Relaxed structures from a DFT study of the reaction Cl* + H* → HCl(g) (recombinative desorption) at neighbouring atoms of two dimers in one row (Si-Cl and Si-H) on otherwise H-covered Si0.5Ge0.5(001)-2×1, strained to the lattice of Si (−2.0%)

They can include metastable forms and reference structures, such as a clean host or a free molecule. Learned potentials proposed many of the starting structures, and made any amorphous part.

A slab (ClGe56H47Si56), relaxed in r2SCAN+rVV10 with the first 64 atoms held:
160
Lattice="15.3748 0 0 0 15.3748 0 0 0 25" pbc="T T F"
H 1.922 0.803 6.033
H 5.766 0.766 6
H 9.609 0.803 6.033
H 13.453 0.766 6
H 1.922 3.04 6.033
H 9.609 3.04 6.033
H 5.766 3.078 6
H 13.453 3.078 6
H 1.922 4.647 6.033
H 5.766 4.647 6.033
H 9.609 4.61 6
H 13.453 4.61 6
H 1.922 6.884 6.033
H 5.766 6.884 6.033
H 9.609 6.921 6
H 13.453 6.921 6
H 1.922 8.453 6
H 5.766 8.453 6
H 9.609 8.453 6
H 13.453 8.491 6.033
H 13.453 10.728 6.033
H 1.922 10.765 6
H 5.766 10.765 6
H 9.609 10.765 6
H 1.922 12.335 6.033
H 5.766 12.335 6.033
H 9.609 12.297 6
H 13.453 12.335 6.033
H 1.922 14.571 6.033
H 5.766 14.571 6.033
H 9.609 14.609 6
H 13.453 14.571 6.033
Si 1.922 1.922 7.018
Ge 5.766 1.922 7.018
Si 9.609 1.922 7.018
Ge 13.453 1.922 7.018
Si 1.922 5.766 7.018
Si 5.766 5.766 7.018
Ge 9.609 5.766 7.018
Ge 13.453 5.766 7.018
Ge 1.922 9.609 7.018
Ge 5.766 9.609 7.018
Ge 9.609 9.609 7.018
Si 13.453 9.609 7.018
Si 1.922 13.453 7.018
Si 5.766 13.453 7.018
Ge 9.609 13.453 7.018
Si 13.453 13.453 7.018
Si 0 1.922 8.424
Ge 3.844 1.922 8.424
Si 7.687 1.922 8.424
Ge 11.531 1.922 8.424
Ge 0 5.766 8.424
Si 3.844 5.766 8.424
Ge 7.687 5.766 8.424
Ge 11.531 5.766 8.424
Ge 0 9.609 8.424
Si 3.844 9.609 8.424
Si 7.687 9.609 8.424
Si 11.531 9.609 8.424
Ge 0 13.453 8.424
Ge 3.844 13.453 8.424
Si 7.687 13.453 8.424
Si 11.531 13.453 8.424
Si 7.683 0.002 9.783
Si 15.342 0.028 9.811
Ge 7.656 3.818 9.834
Si 11.579 3.843 9.829
Ge 15.319 3.814 9.841
Si 3.864 3.869 9.787
Ge 3.846 7.69 9.816
Ge 7.685 7.714 9.845
Ge 11.552 7.718 9.844
Si 15.371 7.688 9.819
Ge 3.851 11.5 9.836
Si 7.689 11.529 9.78
Si 11.539 11.531 9.779
Si 15.361 11.529 9.819
Ge 3.843 0 9.869
Ge 11.561 15.344 9.859
Si 1.895 7.713 11.144
Si 1.889 11.508 11.144
Si 9.611 11.534 11.105
Si 9.573 15.362 11.149
Si 1.869 0.02 11.154
Ge 1.951 3.823 11.155
Ge 9.641 3.818 11.17
Si 9.619 7.725 11.187
Si 13.492 0.001 11.289
Ge 5.718 3.843 11.304
Si 13.423 3.814 11.297
Ge 5.759 7.698 11.33
Ge 13.499 7.706 11.306
Ge 5.808 11.524 11.288
Ge 13.447 11.541 11.263
Ge 5.808 15.37 11.301
Si 1.927 1.898 12.513
Si 9.597 1.878 12.505
Ge 1.917 5.798 12.518
Ge 9.631 5.795 12.539
Si 1.908 9.611 12.481
Si 9.61 9.644 12.48
Ge 1.901 13.448 12.487
Si 9.585 13.438 12.454
Si 13.445 1.906 12.683
Si 13.495 9.631 12.725
Si 13.489 13.476 12.695
Ge 5.726 1.919 12.793
Ge 13.496 5.733 12.754
Ge 5.761 5.764 12.797
Ge 5.766 9.622 12.812
Ge 5.781 13.442 12.793
Ge 11.449 13.463 13.945
Ge 0.066 1.949 14.001
Si 3.684 1.903 14.044
Ge 11.447 1.919 13.999
Si 0.107 9.61 13.982
Si 3.682 9.605 14.015
Si 7.841 9.644 14.024
Ge 11.466 9.616 13.987
Si 0.067 13.42 14.01
Si 3.716 13.442 14.03
Si 7.843 13.426 14.022
Ge 7.803 1.893 14.072
Ge 11.476 5.749 14.109
Si 0.119 5.777 14.063
Ge 3.73 5.802 14.126
Ge 7.798 5.783 14.126
Si 0.644 11.514 15.237
Ge 3.086 3.807 15.345
Si 10.886 3.807 15.32
Si 0.654 3.864 15.292
Si 0.673 7.72 15.256
Si 3.076 7.755 15.312
Si 8.414 7.76 15.289
Ge 3.084 11.525 15.285
Si 8.415 11.536 15.276
Ge 10.848 11.549 15.292
Ge 0.638 15.342 15.295
Si 8.402 15.312 15.29
Ge 3.126 15.351 15.313
Ge 10.832 15.357 15.307
Ge 8.459 3.822 15.397
Ge 10.848 7.72 15.355
H 0.094 7.76 16.631
H 0.073 11.491 16.615
H 11.48 3.743 16.686
H 0.069 3.832 16.664
H 3.6 7.821 16.706
H 3.642 11.505 16.714
H 7.844 11.54 16.653
H 11.452 11.576 16.703
H 7.838 15.283 16.671
H 11.441 15.32 16.716
H 0.055 15.358 16.716
H 3.686 15.353 16.742
H 3.646 3.76 16.773
H 7.896 3.792 16.824
H 11.395 7.804 16.786
Cl 7.603 7.846 17.205

A slab (Ge56H46Si56), relaxed in r2SCAN+rVV10 with the first 64 atoms held:
158
Lattice="15.3748 0 0 0 15.3748 0 0 0 25" pbc="T T F"
H 1.922 0.803 6.033
H 5.766 0.766 6
H 9.609 0.803 6.033
H 13.453 0.766 6
H 1.922 3.04 6.033
H 9.609 3.04 6.033
H 5.766 3.078 6
H 13.453 3.078 6
H 1.922 4.647 6.033
H 5.766 4.647 6.033
H 9.609 4.61 6
H 13.453 4.61 6
H 1.922 6.884 6.033
H 5.766 6.884 6.033
H 9.609 6.921 6
H 13.453 6.921 6
H 1.922 8.453 6
H 5.766 8.453 6
H 9.609 8.453 6
H 13.453 8.491 6.033
H 13.453 10.728 6.033
H 1.922 10.765 6
H 5.766 10.765 6
H 9.609 10.765 6
H 1.922 12.335 6.033
H 5.766 12.335 6.033
H 9.609 12.297 6
H 13.453 12.335 6.033
H 1.922 14.571 6.033
H 5.766 14.571 6.033
H 9.609 14.609 6
H 13.453 14.571 6.033
Si 1.922 1.922 7.018
Ge 5.766 1.922 7.018
Si 9.609 1.922 7.018
Ge 13.453 1.922 7.018
Si 1.922 5.766 7.018
Si 5.766 5.766 7.018
Ge 9.609 5.766 7.018
Ge 13.453 5.766 7.018
Ge 1.922 9.609 7.018
Ge 5.766 9.609 7.018
Ge 9.609 9.609 7.018
Si 13.453 9.609 7.018
Si 1.922 13.453 7.018
Si 5.766 13.453 7.018
Ge 9.609 13.453 7.018
Si 13.453 13.453 7.018
Si 0 1.922 8.424
Ge 3.844 1.922 8.424
Si 7.687 1.922 8.424
Ge 11.531 1.922 8.424
Ge 0 5.766 8.424
Si 3.844 5.766 8.424
Ge 7.687 5.766 8.424
Ge 11.531 5.766 8.424
Ge 0 9.609 8.424
Si 3.844 9.609 8.424
Si 7.687 9.609 8.424
Si 11.531 9.609 8.424
Ge 0 13.453 8.424
Ge 3.844 13.453 8.424
Si 7.687 13.453 8.424
Si 11.531 13.453 8.424
Si 7.684 0.002 9.782
Si 15.343 0.029 9.809
Ge 7.656 3.817 9.833
Si 11.582 3.843 9.827
Ge 15.319 3.813 9.84
Si 3.865 3.869 9.787
Ge 3.846 7.69 9.816
Ge 7.686 7.715 9.848
Ge 11.547 7.72 9.849
Si 15.369 7.688 9.819
Ge 3.853 11.499 9.837
Si 7.691 11.528 9.782
Si 11.535 11.53 9.782
Si 15.359 11.529 9.819
Ge 3.843 0 9.868
Ge 11.563 15.344 9.857
Si 1.893 7.713 11.142
Si 1.889 11.508 11.142
Si 9.607 11.531 11.114
Si 9.575 15.363 11.145
Si 1.869 0.02 11.153
Ge 1.951 3.823 11.154
Ge 9.642 3.813 11.166
Si 9.613 7.729 11.201
Si 13.495 0.002 11.286
Ge 5.719 3.843 11.303
Si 13.425 3.813 11.296
Ge 5.759 7.698 11.331
Ge 13.498 7.705 11.305
Ge 5.81 11.522 11.289
Ge 13.446 11.541 11.263
Ge 5.807 15.37 11.298
Si 1.927 1.898 12.512
Si 9.599 1.876 12.501
Ge 1.915 5.797 12.516
Ge 9.633 5.789 12.538
Si 1.906 9.611 12.479
Si 9.607 9.647 12.506
Ge 1.9 13.448 12.486
Si 9.587 13.441 12.45
Si 13.446 1.906 12.681
Si 13.495 9.63 12.724
Si 13.491 13.478 12.691
Ge 5.726 1.917 12.791
Ge 13.494 5.732 12.752
Ge 5.762 5.764 12.797
Ge 5.766 9.621 12.816
Ge 5.779 13.442 12.789
Ge 11.452 13.47 13.939
Ge 0.066 1.949 14
Si 3.684 1.902 14.042
Ge 11.448 1.918 13.996
Si 0.106 9.611 13.981
Si 3.68 9.605 14.011
Ge 11.474 9.614 13.996
Si 0.067 13.421 14.008
Si 3.716 13.442 14.028
Si 7.837 13.433 14.016
Ge 7.805 1.89 14.065
Ge 11.476 5.746 14.108
Si 0.117 5.776 14.062
Ge 3.729 5.801 14.122
Ge 7.796 5.784 14.128
Si 7.823 9.63 14.058
Si 0.642 11.515 15.235
Si 8.427 11.546 15.243
Ge 3.086 3.807 15.342
Si 10.885 3.805 15.317
Si 0.653 3.864 15.291
Si 0.67 7.72 15.254
Si 8.415 7.748 15.3
Si 3.073 7.754 15.306
Ge 3.082 11.525 15.282
Ge 10.857 11.556 15.288
Ge 0.638 15.342 15.293
Si 8.402 15.313 15.286
Ge 3.126 15.35 15.311
Ge 10.831 15.358 15.306
Ge 8.458 3.817 15.388
Ge 10.847 7.715 15.357
H 0.093 7.76 16.631
H 0.071 11.493 16.614
H 11.477 3.739 16.685
H 0.07 3.832 16.664
H 3.597 7.82 16.701
H 3.639 11.505 16.712
H 11.457 11.596 16.7
H 7.837 15.288 16.666
H 11.44 15.32 16.714
H 0.055 15.357 16.714
H 3.686 15.352 16.74
H 3.646 3.761 16.771
H 7.896 3.782 16.816
H 11.43 7.787 16.776

A slab (Ge56H46Si56), relaxed in r2SCAN+rVV10 with the first 64 atoms held:
158
Lattice="15.3748 0 0 0 15.3748 0 0 0 25" pbc="T T F"
H 1.922 0.803 6.033
H 5.766 0.766 6
H 9.609 0.803 6.033
H 13.453 0.766 6
H 1.922 3.04 6.033
H 9.609 3.04 6.033
H 5.766 3.078 6
H 13.453 3.078 6
H 1.922 4.647 6.033
H 5.766 4.647 6.033
H 9.609 4.61 6
H 13.453 4.61 6
H 1.922 6.884 6.033
H 5.766 6.884 6.033
H 9.609 6.921 6
H 13.453 6.921 6
H 1.922 8.453 6
H 5.766 8.453 6
H 9.609 8.453 6
H 13.453 8.491 6.033
H 13.453 10.728 6.033
H 1.922 10.765 6
H 5.766 10.765 6
H 9.609 10.765 6
H 1.922 12.335 6.033
H 5.766 12.335 6.033
H 9.609 12.297 6
H 13.453 12.335 6.033
H 1.922 14.571 6.033
H 5.766 14.571 6.033
H 9.609 14.609 6
H 13.453 14.571 6.033
Si 1.922 1.922 7.018
Ge 5.766 1.922 7.018
Si 9.609 1.922 7.018
Ge 13.453 1.922 7.018
Si 1.922 5.766 7.018
Si 5.766 5.766 7.018
Ge 9.609 5.766 7.018
Ge 13.453 5.766 7.018
Ge 1.922 9.609 7.018
Ge 5.766 9.609 7.018
Ge 9.609 9.609 7.018
Si 13.453 9.609 7.018
Si 1.922 13.453 7.018
Si 5.766 13.453 7.018
Ge 9.609 13.453 7.018
Si 13.453 13.453 7.018
Si 0 1.922 8.424
Ge 3.844 1.922 8.424
Si 7.687 1.922 8.424
Ge 11.531 1.922 8.424
Ge 0 5.766 8.424
Si 3.844 5.766 8.424
Ge 7.687 5.766 8.424
Ge 11.531 5.766 8.424
Ge 0 9.609 8.424
Si 3.844 9.609 8.424
Si 7.687 9.609 8.424
Si 11.531 9.609 8.424
Ge 0 13.453 8.424
Ge 3.844 13.453 8.424
Si 7.687 13.453 8.424
Si 11.531 13.453 8.424
Si 7.684 0.002 9.784
Si 15.343 0.028 9.811
Ge 7.651 3.817 9.83
Si 11.584 3.845 9.827
Ge 15.321 3.812 9.837
Si 3.858 3.867 9.781
Ge 3.849 7.693 9.816
Ge 7.691 7.716 9.847
Ge 11.557 7.72 9.845
Si 15.373 7.689 9.819
Ge 3.849 11.501 9.834
Si 7.685 11.527 9.784
Si 11.529 11.524 9.79
Si 15.359 11.53 9.818
Ge 3.85 -0.001 9.872
Ge 11.563 15.345 9.859
Si 1.898 7.716 11.143
Si 1.887 11.512 11.141
Si 9.596 11.529 11.126
Si 9.575 15.351 11.145
Si 1.872 0.018 11.152
Ge 1.95 3.821 11.155
Ge 9.637 3.796 11.161
Si 9.625 7.742 11.194
Ge 5.71 3.829 11.291
Si 13.429 3.807 11.293
Ge 5.766 7.716 11.33
Ge 13.503 7.714 11.308
Ge 5.801 11.54 11.287
Ge 13.448 11.547 11.262
Ge 5.814 15.358 11.309
Si 13.493 15.369 11.289
Si 1.928 1.895 12.512
Si 9.599 1.865 12.504
Ge 1.92 5.798 12.513
Ge 9.664 5.793 12.516
Si 1.909 9.615 12.478
Si 9.614 9.631 12.534
Ge 1.904 13.449 12.489
Si 9.572 13.439 12.46
Si 13.449 1.901 12.68
Ge 13.517 5.729 12.738
Si 13.501 9.643 12.726
Si 13.478 13.474 12.703
Ge 5.727 1.915 12.791
Ge 5.736 5.762 12.761
Ge 5.77 9.641 12.814
Ge 5.814 13.44 12.818
Ge 11.435 13.439 13.946
Ge 0.068 1.946 14
Si 3.686 1.898 14.042
Ge 11.452 1.902 13.995
Si 0.112 9.616 13.982
Si 3.684 9.616 14.009
Ge 11.493 9.692 14.014
Si 0.066 13.42 14.007
Si 3.727 13.441 14.025
Ge 7.805 1.876 14.069
Ge 7.765 5.742 14.09
Ge 11.507 5.731 14.094
Si 0.128 5.777 14.062
Ge 3.729 5.799 14.124
Si 7.797 9.827 14.101
Si 7.872 13.344 14.058
Si 8.534 7.803 14.877
Si 0.646 11.519 15.239
Ge 3.089 3.803 15.342
Si 10.909 3.799 15.31
Si 0.657 3.862 15.29
Si 0.679 7.723 15.251
Ge 10.913 7.732 15.301
Si 3.083 7.76 15.3
Ge 3.085 11.532 15.286
Ge 10.739 11.575 15.336
Ge 0.641 15.339 15.294
Ge 3.129 15.346 15.311
Si 8.391 15.282 15.276
Ge 10.823 15.342 15.302
Ge 8.486 3.809 15.384
Si 8.273 11.59 15.601
H 0.107 7.759 16.629
H 0.072 11.492 16.616
H 11.49 3.75 16.683
H 0.075 3.835 16.663
H 3.607 7.822 16.696
H 3.644 11.504 16.714
H 11.496 11.605 16.678
H 7.842 15.288 16.663
H 11.439 15.322 16.708
H 0.058 15.359 16.714
H 3.688 15.355 16.739
H 3.65 3.763 16.77
H 7.903 3.84 16.803
H 11.261 7.774 16.794

A slab (Ge56H46Si56), relaxed in r2SCAN+rVV10 with the first 64 atoms held:
158
Lattice="15.3748 0 0 0 15.3748 0 0 0 25" pbc="T T F"
H 1.922 0.803 6.033
H 5.766 0.766 6
H 9.609 0.803 6.033
H 13.453 0.766 6
H 1.922 3.04 6.033
H 9.609 3.04 6.033
H 5.766 3.078 6
H 13.453 3.078 6
H 1.922 4.647 6.033
H 5.766 4.647 6.033
H 9.609 4.61 6
H 13.453 4.61 6
H 1.922 6.884 6.033
H 5.766 6.884 6.033
H 9.609 6.921 6
H 13.453 6.921 6
H 1.922 8.453 6
H 5.766 8.453 6
H 9.609 8.453 6
H 13.453 8.491 6.033
H 13.453 10.728 6.033
H 1.922 10.765 6
H 5.766 10.765 6
H 9.609 10.765 6
H 1.922 12.335 6.033
H 5.766 12.335 6.033
H 9.609 12.297 6
H 13.453 12.335 6.033
H 1.922 14.571 6.033
H 5.766 14.571 6.033
H 9.609 14.609 6
H 13.453 14.571 6.033
Si 1.922 1.922 7.018
Ge 5.766 1.922 7.018
Si 9.609 1.922 7.018
Ge 13.453 1.922 7.018
Si 1.922 5.766 7.018
Si 5.766 5.766 7.018
Ge 9.609 5.766 7.018
Ge 13.453 5.766 7.018
Ge 1.922 9.609 7.018
Ge 5.766 9.609 7.018
Ge 9.609 9.609 7.018
Si 13.453 9.609 7.018
Si 1.922 13.453 7.018
Si 5.766 13.453 7.018
Ge 9.609 13.453 7.018
Si 13.453 13.453 7.018
Si 0 1.922 8.424
Ge 3.844 1.922 8.424
Si 7.687 1.922 8.424
Ge 11.531 1.922 8.424
Ge 0 5.766 8.424
Si 3.844 5.766 8.424
Ge 7.687 5.766 8.424
Ge 11.531 5.766 8.424
Ge 0 9.609 8.424
Si 3.844 9.609 8.424
Si 7.687 9.609 8.424
Si 11.531 9.609 8.424
Ge 0 13.453 8.424
Ge 3.844 13.453 8.424
Si 7.687 13.453 8.424
Si 11.531 13.453 8.424
Si 7.682 0.003 9.777
Si 15.348 0.03 9.806
Ge 7.656 3.817 9.835
Si 11.58 3.842 9.829
Ge 15.317 3.814 9.842
Si 3.87 3.869 9.791
Ge 3.838 7.688 9.813
Si 15.364 7.686 9.817
Ge 3.857 11.495 9.837
Si 7.696 11.526 9.781
Si 11.547 11.528 9.777
Si 15.365 11.528 9.818
Ge 3.838 0.002 9.861
Ge 7.676 7.719 9.853
Ge 11.528 7.73 9.865
Ge 11.572 15.345 9.852
Si 9.581 0.017 11.127
Si 1.888 7.707 11.14
Si 1.894 11.503 11.143
Si 9.621 11.532 11.105
Si 1.871 0.02 11.153
Ge 1.951 3.823 11.153
Ge 9.641 3.832 11.167
Si 9.587 7.746 11.232
Ge 5.801 0.004 11.283
Si 13.503 0.006 11.281
Ge 5.724 3.848 11.314
Si 13.422 3.818 11.3
Ge 5.744 7.672 11.329
Ge 13.496 7.695 11.302
Ge 5.818 11.499 11.29
Ge 13.453 11.532 11.263
Si 9.62 13.458 12.409
Si 1.928 1.898 12.511
Si 9.6 1.888 12.5
Ge 1.914 5.794 12.519
Si 1.908 9.605 12.477
Ge 1.907 13.446 12.483
Ge 9.612 5.795 12.551
Si 9.612 9.694 12.561
Si 13.448 1.906 12.68
Si 13.505 9.615 12.72
Si 13.515 13.478 12.674
Ge 5.729 1.912 12.791
Ge 13.477 5.733 12.765
Ge 5.794 5.757 12.826
Ge 5.766 9.592 12.816
Ge 5.755 13.44 12.75
Si 7.824 13.444 13.942
Ge 11.479 13.483 13.913
Ge 0.068 1.949 14
Si 3.686 1.902 14.041
Ge 11.45 1.927 13.994
Ge 11.507 9.534 14.02
Si 0.111 9.603 13.981
Si 3.679 9.589 14.011
Si 0.078 13.418 14.008
Si 3.718 13.44 14.029
Ge 7.807 1.872 14.069
Si 0.112 5.773 14.06
Ge 3.736 5.798 14.118
Ge 11.454 5.767 14.118
Si 7.772 9.392 14.139
Ge 7.825 5.851 14.171
Si 8.561 11.43 14.788
Si 0.65 11.509 15.231
Ge 10.933 11.534 15.226
Ge 3.087 3.807 15.341
Si 10.871 3.81 15.313
Si 0.654 3.863 15.291
Si 0.668 7.712 15.257
Si 3.069 7.742 15.31
Ge 3.092 11.516 15.276
Ge 0.642 15.341 15.292
Si 8.428 15.278 15.276
Ge 3.13 15.351 15.309
Ge 10.853 15.353 15.296
Ge 8.44 3.822 15.376
Ge 10.742 7.694 15.405
Si 8.273 7.686 15.674
H 0.087 7.758 16.631
H 0.084 11.491 16.612
H 7.846 15.21 16.647
H 11.469 3.734 16.678
H 0.071 3.828 16.664
H 3.596 7.815 16.704
H 3.646 11.5 16.707
H 11.28 11.635 16.716
H 3.691 15.348 16.738
H 11.453 15.294 16.707
H 0.06 15.351 16.713
H 3.647 3.756 16.769
H 7.903 3.755 16.815
H 11.477 7.774 16.757
